Relaxed structures: amorphous SiO2/HfO2 with an oxide layer of 75% W and 25% Ta

Each slab has the added oxide between SiO2 below and HfO2 above. Learned potentials melted, quenched and relaxed it. DFT then relaxed only its middle, for up to 12 steps.

A slab (Hf24O119Si24Ta2W6), relaxed in r2SCAN:
175
Lattice="10.5 0 0 0 10.5 0 0 0 30" pbc="T T F"
O 1.223 1.496 5.045
O 0.797 4.043 5.038
O 8.543 4.627 5.014
O 10.306 6.548 5.036
O 3.434 2.932 5.329
O 5.775 4.204 5.275
O 0.224 9.252 5.373
Si 10.056 5 5.518
Si 1.808 2.898 5.654
Si 1.114 0.074 5.826
Si 7.151 4.893 5.838
O 6.842 6.506 5.87
O 2.092 7.518 5.866
Si 0.482 7.724 5.918
O 2.669 10.062 5.879
Si 4.738 3.371 6.232
O 4.549 8.046 6.176
Si 3.081 8.616 6.514
Si 5.918 7.465 6.807
O 5.706 2.26 7.002
O 10.038 4.964 7.149
O 0.391 0.531 7.194
O 1.788 3.089 7.291
O 7.397 4.171 7.285
O 6.677 8.809 7.289
O 8.363 1.619 7.379
O 4.088 4.281 7.428
O 0.072 7.45 7.493
Si 7.131 2.637 7.769
Si 9.507 0.617 8.002
O 5.611 6.534 8.099
O 2.691 8.867 8.079
O 8.942 9.605 8.106
Si 2.647 4.184 8.164
O 1.87 5.605 8.153
Si 0.286 5.98 8.174
Si 7.537 9.067 8.634
O 4.096 0.548 8.932
Si 3.008 9.855 9.335
O 6.725 2.611 9.372
O 7.676 7.67 9.395
O 9.846 1.073 9.498
Si 6.597 6.456 9.505
O 6.658 10.072 9.515
O 2.635 3.718 9.671
O 10.249 5.868 9.65
O 7.685 5.311 10.064
O 1.667 10.381 10.069
Si 5.188 10.456 10.052
O 4.118 9.249 10.432
Si 0.22 0.359 10.657
O 5.56 6.655 10.696
Si 6.005 2.543 10.848
Si 9.161 5.521 10.778
O 4.603 3.301 11.106
O 5.575 1.012 11.197
Si 3.145 3.995 11.169
O 9.981 9.492 11.175
O 9.739 4.182 11.544
O 0.278 1.578 11.717
O 3.497 5.476 11.685
O 9.193 6.85 11.735
O 6.993 3.138 11.969
O 1.836 3.604 12.027
Si 4.879 6.221 12.094
Si 0.307 3.127 12.203
Si 9.765 8.278 12.243
O 0.75 7.99 12.919
O 5.955 5.344 12.953
O 4.386 7.471 12.959
O 6.197 9.089 13.126
O 7.929 0.975 13.334
Si 6.695 3.95 13.345
O 8.776 8.822 13.4
O 0.112 2.999 13.85
O 3.181 2.076 13.9
O 0.749 0.018 13.992
O 8.158 4.142 14.063
W 7.501 10.024 14.099
Ta 4.635 8.753 14.33
O 5.801 3.156 14.415
W 1.438 8.826 14.431
O 3.112 10.019 14.456
O 5.66 0.069 14.873
Hf 1.58 1.601 14.9
O 2.815 7.742 14.878
Hf 4.655 1.803 15.176
W 9.416 3.731 15.411
O 5.7 7.937 15.64
O 0.258 8.514 15.701
O 8.277 10.086 15.771
O 9.762 5.309 15.898
O 0.405 2.789 16.251
O 3.021 2.159 16.398
O 8.249 3.08 16.63
O 1.191 0.223 16.668
O 3.985 6.312 16.863
O 5.883 1.776 17.057
Hf 9.838 9.908 17.105
O 4.017 9.281 17.271
O 1.491 4.984 17.411
Ta 5.317 7.938 17.57
O 9.276 8.068 17.78
Hf 1.872 2.94 17.873
O 6.947 6.51 17.94
O 1.856 7.765 17.924
O 8.771 0.951 18.103
W 7.25 2.047 18.127
W 2.678 6.171 18.086
Hf 2.328 9.816 18.245
O 6.418 9.107 18.578
O 3.303 4.1 18.753
W 8.465 6.867 18.805
O 2.77 1.256 18.915
O 4.41 7.103 19.028
O 0.283 10.014 18.965
O 7.067 3.603 19.05
O 9.598 5.479 19.16
O 0.437 2.65 19.393
O 6.713 1.22 19.689
O 2.444 6.212 20.012
O 3.1 9.356 20.083
O 8.098 7.743 20.268
Hf 10.161 0.814 20.41
Hf 6.749 9.557 20.528
Hf 10.038 4.101 20.628
Hf 3.355 4.32 20.73
Hf 3.41 0.905 20.79
O 8.844 2.41 20.811
O 4.618 2.724 20.89
Hf 3.794 7.574 20.938
Hf 6.921 3.053 21.07
O 5.562 8.143 21.153
O 8.558 10.311 21.196
O 5.114 0.1 21.325
O 1.436 0.506 21.306
O 8.216 4.709 21.316
O 4.771 5.504 21.302
O 1.401 4.395 21.356
O 3.222 1.437 22.908
O 6.727 1.438 22.908
O 10.215 1.441 22.913
O 3.231 6.692 22.913
O 6.726 6.691 22.917
O 10.225 6.693 22.922
O 3.225 4.164 23.099
O 6.725 4.163 23.108
O 10.222 4.167 23.111
O 3.221 9.412 23.107
O 6.725 9.41 23.109
O 10.22 9.413 23.114
Hf 1.471 0.03 23.396
Hf 4.974 0.026 23.391
Hf 8.471 0.03 23.397
Hf 1.476 5.283 23.398
Hf 4.975 5.281 23.396
Hf 8.473 5.282 23.404
Hf 3.223 2.695 24.49
Hf 6.722 2.69 24.494
Hf 10.221 2.694 24.498
Hf 3.224 7.943 24.5
Hf 6.723 7.943 24.504
Hf 10.222 7.946 24.507
O 1.471 1.402 24.864
O 4.974 1.398 24.86
O 8.469 1.399 24.871
O 1.476 3.843 24.92
O 4.97 3.84 24.92
O 8.471 3.841 24.928
O 4.974 6.648 24.873
O 1.481 6.651 24.872
O 8.472 6.65 24.879
O 1.472 9.094 24.928
O 4.973 9.092 24.924
O 8.471 9.094 24.932

A slab (Hf24O119Si24Ta2W6), relaxed in r2SCAN:
175
Lattice="10.5 0 0 0 10.5 0 0 0 31" pbc="T T F"
O 5.078 5.465 5.537
O 4.267 8.167 5.484
O 4.216 2.88 5.612
O 3.462 0.288 5.726
O 9.48 2.924 5.924
O 1.594 2.156 6.006
O 6.843 3.628 5.976
O 1.657 8.867 6.123
Si 5.261 3.991 6.237
Si 5.203 6.975 6.163
Si 3.259 9.254 6.234
Si 3.172 1.799 6.283
O 6.788 7.422 6.265
O 10.28 0.239 6.359
O 8.656 5.58 6.446
O 9.494 8.159 6.495
Si 0.085 1.847 6.555
Si 8.335 3.964 6.551
Si 0.212 9.227 6.846
Si 8.275 7.118 6.927
O 4.516 6.729 7.603
O 4.916 3.97 7.849
O 3.715 9.208 7.804
O 3.427 1.845 7.894
O 8.313 3.641 8.131
O 0.013 2.103 8.156
O 8.092 7.309 8.547
O 0.502 9.185 8.464
Si 3.869 7.798 8.602
Si 4.4 2.756 8.822
Si 9.313 2.744 9.025
O 2.362 7.375 9.03
O 5.733 1.923 9.217
O 8.402 1.417 9.325
Si 0.942 8.019 9.528
O 10.271 6.881 9.745
O 4.755 8.263 9.891
Si 6.956 1.263 10.001
Si 8.659 6.787 9.956
O 6.508 10.216 10.075
O 3.628 2.865 10.256
O 10.032 3.353 10.329
O 7.912 5.365 10.397
O 3.909 0.182 10.709
Si 5.158 9.594 10.732
O 1.492 1.551 10.965
O 1.133 8.609 11.026
Si 3.114 1.553 11.114
O 7.924 7.537 11.257
O 7.197 1.956 11.462
Si 0.385 2.62 11.516
O 5.456 6.135 11.48
Si 7.072 6.146 11.609
O 3.27 7.67 12.167
Si 1.671 7.83 12.346
O 5.642 9.286 12.264
O 9.785 1.8 12.387
O 1.149 3.751 12.353
O 1.007 6.371 12.592
Si 4.319 6.498 12.644
Si 8.215 1.603 12.678
O 3.339 1.678 12.737
O 5.406 3.601 12.787
O 3.316 5.22 12.895
O 7.926 0.067 13.053
O 7.454 5.478 13.072
Si 1.728 5.02 13.171
Si 6.481 9.971 13.487
O 1.279 8.754 13.616
O 5.23 7.034 13.828
O 5.564 0.765 13.905
O 7.804 2.653 13.886
W 6.583 4.052 13.903
W 3.75 0.992 14.411
O 1.323 4.758 14.724
O 6.739 9.07 14.812
O 1.842 0.892 14.86
O 3.783 9.716 14.869
W 0.919 9.775 15.12
O 9.7 9.935 15.25
O 5.732 4.376 15.406
O 4.156 2.31 15.48
O 3.432 6.494 15.465
Hf 4.801 7.983 15.586
O 9.935 3.154 15.868
W 0.907 4.164 16.479
O 6.296 6.834 16.5
O 1.427 8.989 16.538
O 6.831 2.575 16.732
Ta 7.521 9.382 16.737
O 2.075 3.01 16.832
O 8.722 7.688 16.764
Si 3.247 6.187 17.029
O 5.604 9.411 17.022
O 8.132 0.535 17.083
Ta 5.179 3.159 17.25
O 8.019 4.855 17.302
O 1.699 5.736 17.276
Hf 8.727 2.673 17.38
O 3.88 7.63 17.523
O 4.177 4.944 17.657
W 7.615 6.546 17.718
O 4.414 1.62 17.866
O 10.341 4.166 18.075
O 10.166 1.49 18.373
O 7.255 8.468 18.472
Hf 5.14 8.464 19.027
O 5.843 3.456 19.08
O 6.159 6.426 19.111
O 8.669 6.332 19.472
O 8.444 3.005 19.552
O 3.397 10.052 19.593
O 5.86 10.328 19.621
Hf 4.45 1.303 19.846
O 3.389 3.277 19.766
O 3.728 6.804 19.838
O 8.497 10.474 19.815
Hf 4.627 5 19.881
Hf 9.856 4.71 19.973
W 9.7 1.3 20.098
O 0.241 2.922 20.692
O 1.091 5.248 20.703
O 1.115 8.289 20.71
O 0.46 0.396 20.923
O 6.029 8.248 20.966
Hf 7.386 6.743 21.108
Hf 7.132 3.189 21.209
Hf 2.279 6.848 21.221
Hf 2.189 9.89 21.178
Hf 7.113 10.016 21.201
O 5.936 1.623 21.303
Hf 2.123 3.344 21.257
O 6.112 4.972 21.282
O 3.082 1.448 21.573
O 8.553 1.608 21.719
O 3.412 4.936 21.711
O 8.655 4.882 21.652
O 8.418 8.425 21.715
O 3.437 8.458 21.836
O 2.145 3.204 23.349
O 7.393 3.205 23.349
O 2.145 6.705 23.346
O 7.395 6.701 23.347
O 2.145 10.206 23.347
O 7.395 10.203 23.348
O 4.673 3.208 23.547
O 9.923 3.199 23.548
O 4.674 6.705 23.545
O 9.924 6.702 23.545
O 4.673 10.205 23.548
O 9.925 10.202 23.547
Hf 3.562 1.456 23.832
Hf 8.812 1.45 23.833
Hf 3.562 4.957 23.832
Hf 8.812 4.952 23.832
Hf 3.562 8.454 23.832
Hf 8.813 8.453 23.832
Hf 0.899 3.2 24.935
Hf 6.147 3.205 24.936
Hf 0.898 6.701 24.933
Hf 6.15 6.703 24.934
Hf 0.901 10.2 24.935
Hf 6.148 10.203 24.934
O 2.196 1.452 25.305
O 7.443 1.452 25.304
O 2.196 4.955 25.306
O 7.447 4.956 25.306
O 2.196 8.453 25.305
O 7.445 8.456 25.304
O 10.255 1.45 25.36
O 5.002 1.457 25.36
O 5.005 4.957 25.359
O 10.256 4.951 25.357
O 5.004 8.453 25.359
O 10.255 8.451 25.359

A slab (Hf24O119Si24Ta2W6), relaxed in r2SCAN:
175
Lattice="10.5 0 0 0 10.5 0 0 0 31" pbc="T T F"
O 6.141 0.869 5.433
O 5.346 5.989 5.612
O 4.824 8.987 5.554
O 8.602 1.873 5.72
O 6.362 3.542 5.66
O 3.577 0.885 6.054
Si 7.016 2.098 6.06
Si 4.957 0.007 6.162
O 0.947 1.643 6.194
O 10.083 3.88 6.183
O 9.335 6.486 6.244
Si 5.143 7.518 6.221
O 1.465 5.712 6.288
Si 9.977 2.309 6.529
Si 5.979 4.816 6.59
Si 10.425 5.354 6.74
O 6.708 7.78 6.702
O 1.809 9.721 6.846
Si 2.174 0.802 6.874
Si 7.979 6.825 7.12
O 3.753 7.246 7.085
O 7.331 5.355 7.309
Si 2.366 6.455 7.439
O 6.782 2.084 7.673
O 5.356 10.391 7.759
O 5.014 4.557 7.87
O 1.222 7.476 7.984
O 9.706 1.882 8.076
Si 1.21 9.049 8.194
O 10.347 5.186 8.355
O 8.545 7.534 8.44
Si 6.513 0.741 8.53
O 2.41 1.189 8.47
O 10.334 9.829 8.469
O 7.905 10.429 8.549
O 2.702 5.34 8.566
Si 9.359 0.531 8.91
Si 4.13 4.897 9.187
O 2.187 9.284 9.457
Si 2.483 0.314 9.867
Si 10.335 5.283 9.948
O 6.19 1.162 10.038
Si 8.424 7.394 10.021
O 4.078 3.556 10.096
O 4.537 6.108 10.229
O 8.857 5.859 10.398
O 9.372 0.929 10.48
O 6.957 7.856 10.523
O 3.875 0.259 10.627
O 0.248 3.846 10.579
O 0.896 6.327 10.611
O 9.463 8.42 10.727
O 1.384 0.775 10.942
Si 5.263 0.714 11.272
Si 10.457 0.892 11.684
Si 4.031 3.359 11.721
Si 4.321 6.269 11.858
Si 0.91 3.551 12.048
Si 6.552 8.403 12.005
O 5.962 9.933 12.014
O 4.942 2.065 12.14
O 2.472 3.119 12.078
Si 1.206 6.442 12.204
O 2.809 6.743 12.298
Si 9.557 8.613 12.336
O 4.541 4.742 12.42
O 5.383 7.356 12.466
O 0.047 2.264 12.57
O 10.074 10.124 12.635
O 0.835 4.973 12.858
O 0.19 7.553 12.866
O 7.988 8.383 12.862
O 2.647 0.569 14.187
O 7.681 1.142 14.544
O 6.96 5.51 14.632
O 2.158 7.788 15.212
O 4.681 1.776 15.604
W 3.116 0.794 15.794
O 6.209 7.906 15.84
O 2.308 5.199 16.034
W 7.357 6.505 15.957
O 9.032 7.327 16.095
W 8.046 0.968 16.176
O 2.155 2.413 16.321
O 3.996 9.597 16.254
O 9.067 9.962 16.328
O 8.84 4.742 16.36
O 9.599 2.034 16.466
O 1.663 10.175 16.659
W 2.315 8.423 16.762
O 6.458 0.343 16.998
O 7.339 2.64 17.174
W 2.403 4.019 17.221
O 4.27 3.79 17.305
Ta 5.393 2.217 17.427
W 9.248 3.553 17.53
O 6.856 5.861 17.563
Ta 9.318 8.543 17.619
Hf 5.512 8.843 17.575
O 0.501 4.008 17.713
O 3.759 7.591 17.67
O 0.77 7.727 17.654
O 3.899 1.107 17.829
O 7.535 8.558 18.049
O 2.404 5.042 18.895
O 8.646 4.502 19.057
O 9.782 9.791 19.065
O 9.506 2.187 19.23
O 9.247 7.181 19.312
O 5.246 9.943 19.275
O 5.465 2.283 19.37
O 5.66 7.484 19.41
O 2.106 2.234 19.518
O 2.16 10.194 19.539
O 5.588 4.966 19.6
Hf 0.581 6.304 19.648
Hf 7.291 6.078 19.657
Hf 0.463 0.859 19.842
Hf 3.986 6.25 19.782
O 2.224 7.393 19.769
Hf 3.846 0.853 19.872
O 0.397 4.652 20.75
Hf 8.997 3.328 20.931
Hf 2.119 3.537 21.028
Hf 5.691 3.512 21.027
Hf 9.108 8.787 20.975
Hf 5.755 8.884 20.998
Hf 2.18 8.878 21.107
O 7.491 9.867 21.054
O 3.728 4.725 21.162
O 7.467 4.718 21.194
O 7.439 7.359 21.347
O 0.345 9.952 21.344
O 7.381 2.234 21.448
O 0.337 7.35 21.395
O 3.929 9.955 21.398
O 0.343 2.144 21.479
O 3.909 2.188 21.474
O 4.026 7.403 21.464
O 2.14 3.285 23.119
O 5.648 3.282 23.118
O 9.146 3.283 23.121
O 2.14 8.535 23.116
O 5.648 8.533 23.114
O 9.145 8.532 23.116
O 2.148 0.76 23.31
O 5.649 0.758 23.312
O 9.149 0.756 23.311
O 2.148 6.009 23.311
O 5.65 6.007 23.306
O 9.151 6.005 23.312
Hf 0.398 1.877 23.604
Hf 3.899 1.875 23.602
Hf 7.4 1.874 23.604
Hf 0.398 7.126 23.602
Hf 3.9 7.124 23.597
Hf 7.401 7.124 23.599
Hf 2.148 4.542 24.703
Hf 5.65 4.541 24.699
Hf 9.149 4.539 24.705
Hf 2.148 9.791 24.7
Hf 5.649 9.787 24.699
Hf 9.148 9.788 24.701
O 0.4 0.441 25.13
O 3.898 0.439 25.129
O 7.399 0.437 25.131
O 0.398 3.249 25.076
O 3.898 3.25 25.07
O 7.399 3.247 25.074
O 0.401 5.692 25.132
O 3.902 5.69 25.126
O 7.398 5.69 25.128
O 0.396 8.499 25.072
O 3.899 8.498 25.065
O 7.398 8.496 25.069

A slab (Hf24O119Si24Ta2W6), relaxed in r2SCAN:
175
Lattice="10.5 0 0 0 10.5 0 0 0 31" pbc="T T F"
O 1.266 4.502 5.448
O 9.204 5.132 5.625
O 0.423 7.21 5.556
O 2.024 1.841 5.773
O 6.231 4.824 5.812
O 1.295 9.807 5.841
O 7.524 7.031 5.881
Si 0.225 5.643 6.012
O 9.134 9.117 5.996
O 6.347 9.361 5.962
O 3.734 3.728 6.157
Si 7.704 5.474 6.219
Si 2.143 3.384 6.277
Si 0.193 8.676 6.281
Si 7.675 8.526 6.443
O 3.873 10.435 6.365
Si 2.305 0.413 6.506
Si 4.957 4.532 6.841
Si 5.14 9.681 7.038
O 4.251 5.845 7.479
O 0.579 5.734 7.606
O 1.551 3.405 7.818
O 7.866 5.01 7.768
O 4.654 8.32 7.777
O 0.396 8.59 7.873
O 2.048 0.667 8.09
O 5.615 3.677 8.058
O 7.579 8.41 8.068
O 5.914 10.472 8.239
O 7.849 2.363 8.507
Si 7.139 3.821 8.587
Si 4.088 7.032 8.567
Si 1.022 4.642 8.73
O 2.556 7.418 8.917
Si 7.001 9.549 9.063
Si 1.189 8.236 9.221
O 8.29 10.456 9.446
Si 2.028 0.594 9.694
O 10.219 4.7 9.729
O 2.231 4.915 9.796
Si 7.969 1.48 9.859
O 4.861 6.571 9.932
O 1.584 9.571 10.041
O 7.26 4.196 10.127
O 0.144 7.374 10.085
O 3.479 1.007 10.328
O 6.269 8.903 10.338
O 1.023 1.596 10.495
O 6.617 1.379 10.773
Si 10.153 6.004 10.755
O 9.042 2.093 10.867
O 8.616 6.196 11.232
Si 2.16 4.944 11.441
Si 7.602 4.947 11.497
Si 4.925 6.237 11.537
Si 5.607 8.999 11.813
Si 3.732 0.708 11.921
O 0.772 5.672 11.896
O 4.13 9.646 11.899
Si 1.307 2.067 12.047
O 2.128 3.448 12.006
O 6.113 5.246 12.018
O 3.48 5.688 11.985
Si 6.488 1.051 12.367
Si 8.944 2.506 12.422
O 5.366 7.536 12.387
O 8.456 4.04 12.532
O 2.328 0.974 12.69
O 4.952 1.516 12.652
O 6.587 9.956 12.678
O 10.45 2.225 12.938
O 7.747 1.683 13.166
O 2.358 3.198 14.977
O 6.17 3.246 15.638
O 5.956 8.526 16.035
O 0.556 8.819 16.014
O 8.482 9.783 16.056
O 3.603 7.078 16.286
O 8.428 4.877 16.452
W 1.998 3.082 16.634
O 0.112 3.168 16.713
O 6.085 5.733 16.853
W 7.062 3.805 16.959
O 2.612 1.352 17.115
O 0.83 6.078 17.078
W 5.198 7.229 17.076
W 9.884 9.346 17.144
Hf 6.835 9.935 17.251
O 8.04 2.243 17.401
O 2.906 4.352 17.386
O 10.309 0.616 17.535
O 5.183 0.575 17.551
O 8.854 7.611 17.682
O 3.033 9.263 17.822
Hf 9.642 5.78 17.851
Hf 2.212 7.231 17.871
W 9.821 2.344 18.347
W 3.574 0.353 18.389
O 6.13 8.428 18.448
O 6.095 3.881 18.579
O 0.663 8.547 18.598
O 8.255 9.824 18.63
O 4.188 7.018 18.72
O 1.103 2.801 18.858
O 9.222 4.016 18.871
O 3.723 2.159 19.245
O 1.89 6.413 19.722
Hf 8.098 8.072 19.742
O 9.666 6.542 19.921
O 2.228 0.474 20.004
O 9.684 1.534 19.951
Ta 5.258 2.992 20.017
O 4.527 10.131 19.954
O 6.383 1.55 20.081
O 6.603 6.613 20.068
Hf 4.993 8.067 20.419
Hf 2.033 2.619 20.57
Hf 0.822 8.118 20.592
O 3.464 4.055 20.679
O 2.882 8.406 20.776
O 9.513 9.104 20.839
O 6.779 9.049 20.941
O 1.046 4.272 21.404
O 8.252 4.244 21.53
Hf 2.681 5.686 21.453
Hf 6.178 0.293 21.649
O 5.693 3.793 21.605
Hf 9.914 0.39 21.676
Hf 9.798 5.333 21.653
Hf 6.685 5.482 21.714
Ta 3.021 10.194 21.709
O 4.6 6.539 21.881
O 4.297 1.377 21.973
O 1.15 9.597 22.021
O 1.09 1.623 22.106
O 0.972 6.768 22.142
O 8.066 1.04 22.16
O 8.241 6.777 22.179
O 4.642 9.309 22.25
O 2.831 0.304 23.767
O 6.337 0.301 23.772
O 9.828 0.304 23.77
O 6.34 5.55 23.77
O 2.836 5.558 23.767
O 9.836 5.553 23.767
O 2.836 2.828 23.969
O 6.337 2.825 23.976
O 9.834 2.829 23.971
O 2.834 8.081 23.953
O 6.333 8.074 23.961
O 9.831 8.078 23.957
Hf 1.083 6.963 24.245
Hf 1.083 1.714 24.256
Hf 4.584 1.714 24.263
Hf 8.085 1.711 24.264
Hf 4.582 6.961 24.251
Hf 8.083 6.959 24.251
Hf 2.833 9.544 25.346
Hf 9.832 9.543 25.349
Hf 2.837 4.3 25.353
Hf 6.338 4.296 25.358
Hf 9.838 4.299 25.355
Hf 6.334 9.542 25.351
O 1.079 0.333 25.721
O 4.579 0.332 25.725
O 8.082 0.331 25.731
O 1.085 5.589 25.718
O 4.583 5.587 25.723
O 8.088 5.587 25.725
O 1.087 3.148 25.784
O 4.586 3.148 25.79
O 8.088 3.146 25.792
O 1.084 8.393 25.773
O 4.581 8.392 25.777
O 8.083 8.39 25.777

A slab (Hf24O119Si24Ta2W6), relaxed in r2SCAN:
175
Lattice="10.5 0 0 0 10.5 0 0 0 31" pbc="T T F"
O 4.432 2.27 5.446
O 1.666 3.479 5.563
O 6.175 0.134 5.731
O 9.395 3.806 5.79
O 7.003 2.709 5.864
O 8.606 9.774 6.115
Si 5.783 1.675 6.173
Si 3.135 2.977 6.179
O 7.207 5.324 6.406
O 6.801 7.912 6.388
O 0.163 8.031 6.438
Si 0.353 3.848 6.514
Si 7.929 3.869 6.517
Si 7.053 9.508 6.558
O 0.58 0.2 6.671
O 3.737 4.37 6.744
O 2.503 6.864 6.891
Si 10.016 9.482 6.854
O 0.433 5.36 7.131
O 2.725 1.775 7.184
Si 6.63 6.561 7.293
Si 0.928 6.899 7.344
Si 3.577 5.791 7.49
O 5.041 6.431 7.582
Si 1.262 1.297 7.674
O 0.365 2.667 7.661
O 5.627 1.62 7.808
O 8.175 3.65 8.103
O 6.676 9.743 8.13
O 9.646 9.429 8.423
O 7.392 6.573 8.738
Si 6.426 0.661 8.865
O 2.892 5.455 8.921
O 0.65 7.372 8.899
O 1.536 0.612 9.103
O 7.923 1.244 9.128
Si 8.027 2.826 9.443
Si 10.247 8.517 9.622
O 5.482 0.929 10.17
O 9.381 3.028 10.216
O 6.658 3.268 10.194
Si 2.859 4.497 10.24
O 4.044 3.368 10.335
O 1.44 3.73 10.268
Si 7.756 6.896 10.286
O 9.085 7.783 10.421
Si 1.357 0.313 10.693
Si 5.35 2.47 10.75
O 0.512 9.431 10.714
O 6.582 7.83 10.908
Si 0.208 3.089 11.087
O 8.096 5.531 11.114
O 0.637 1.562 11.443
O 2.744 0.048 11.5
O 2.871 5.506 11.499
O 2.88 8.034 12.215
O 10.208 4.08 12.274
O 5.482 2.324 12.356
Si 8.732 4.792 12.43
Si 6.217 8.38 12.391
O 5.029 9.489 12.362
Si 3.426 9.513 12.541
Si 2.351 6.562 12.584
O 0.766 6.649 12.797
O 7.729 3.634 12.917
O 5.7 7.046 13.137
O 7.486 8.981 13.179
Si 6.251 3.257 13.44
O 5.353 4.554 13.649
O 8.904 5.926 13.576
O 2.978 6.086 14.009
Si 10.218 6.759 14.019
O 3.051 9.92 14.103
O 9.821 8.335 14.196
O 10.03 1.362 14.475
Ta 4.767 6.164 14.505
O 6.374 2.537 14.88
W 8.294 9.111 14.944
O 7.477 0.314 14.955
O 2.247 1.937 15.318
O 0.266 6.274 15.448
O 4.679 7.811 15.432
O 0.192 3.772 15.737
O 7.269 7.935 15.682
Ta 2.924 0.16 15.834
W 0.432 2.002 15.773
O 4.528 1.189 16.164
W 6.373 1.201 16.206
O 5.127 5.219 16.19
O 1.149 0.141 16.539
O 9.182 9.611 16.477
O 8.433 5.069 16.79
W 10.095 5.319 16.986
O 6.3 10.098 17.106
Hf 5.434 8.304 17.174
O 3.467 9.462 17.262
O 9.977 1.8 17.396
O 7.122 2.051 17.538
O 3.893 6.93 17.897
W 4.807 5.175 17.995
O 10.193 6.79 18.015
O 6.512 6.946 18.119
Hf 10.092 10.347 18.11
O 3.339 4.327 18.176
O 0.153 4.158 18.328
O 5.963 3.941 18.625
O 1.012 9.018 18.719
Hf 2.918 8.33 19.004
O 5.047 8.743 19.447
O 8.882 9.149 19.357
O 0.962 1.083 19.475
O 8.672 1.143 19.529
O 5.252 1.08 19.619
Hf 10.176 2.66 19.618
Hf 6.793 2.312 19.697
O 5.061 5.95 19.925
O 1.743 6.814 19.859
Hf 10.3 7.731 19.896
O 8.548 6.604 20.056
Hf 6.664 7.488 20.053
O 8.381 3.615 20.152
O 3.015 9.388 20.717
O 0.203 4.087 21.019
Hf 4.952 10.347 21.046
Hf 1.531 0.221 21.245
O 5.957 3.641 21.193
O 3.336 4.067 21.172
O 6.872 9.164 21.218
Hf 8.604 10.379 21.194
Hf 8.813 5.138 21.318
Hf 1.728 5.42 21.277
O 10.485 9.279 21.316
W 4.862 4.988 21.471
O 6.98 1.227 21.626
O 10.249 1.356 21.737
O 10.422 6.489 21.733
O 3.338 1.113 21.781
O 6.712 6.217 21.759
O 3.465 6.458 21.863
O 1.598 0.04 23.385
O 5.1 0.044 23.385
O 8.606 0.04 23.386
O 1.597 5.29 23.386
O 5.096 5.292 23.384
O 8.606 5.291 23.386
O 1.598 2.568 23.581
O 5.095 2.571 23.578
O 8.595 2.568 23.583
O 1.594 7.818 23.585
O 5.094 7.819 23.582
O 8.592 7.817 23.584
Hf 3.346 1.456 23.869
Hf 6.844 1.458 23.87
Hf 10.346 1.455 23.869
Hf 3.344 6.707 23.871
Hf 6.843 6.707 23.872
Hf 10.344 6.705 23.872
Hf 1.597 4.041 24.97
Hf 5.095 4.042 24.969
Hf 8.598 4.042 24.97
Hf 1.595 9.292 24.971
Hf 5.095 9.293 24.97
Hf 8.595 9.291 24.971
O 3.345 0.087 25.342
O 6.847 0.087 25.34
O 10.347 0.085 25.343
O 3.345 5.338 25.343
O 6.846 5.336 25.341
O 10.348 5.336 25.345
O 3.347 2.896 25.395
O 6.843 2.897 25.395
O 10.347 2.895 25.393
O 3.346 8.147 25.396
O 6.841 8.146 25.398
O 10.343 8.145 25.395
